Relaxed structures from a DFT study of gaseous ClNO; name: nitrosyl chloride

They can include metastable forms and fragments. An ion may have rearranged or come apart. Learned potentials proposed many of the starting structures.

The neutral form of NOCl (1 Cl, 1 N and 1 O atoms, singlet), relaxed in ωB97X-D3(BJ):
3
pbc="F F F"
N -0.486 0.339 -0.117
O 0.152 0.524 -1.032
Cl 0.334 -0.863 1.148

The cation of NOCl (1 Cl, 1 N and 1 O atoms, charge +1, doublet), relaxed in ωB97X-D3(BJ):
3
pbc="F F F"
N -0.51 0.545 -0.297
O 0.098 0.634 -1.167
Cl 0.412 -1.179 1.464

The anion of NOCl (1 Cl, 1 N and 1 O atoms, charge -1, doublet), relaxed in ωB97X-D3(BJ):
3
pbc="F F F"
N -0.537 0.639 -0.422
O 0.272 0.55 -1.234
Cl 0.265 -1.19 1.656
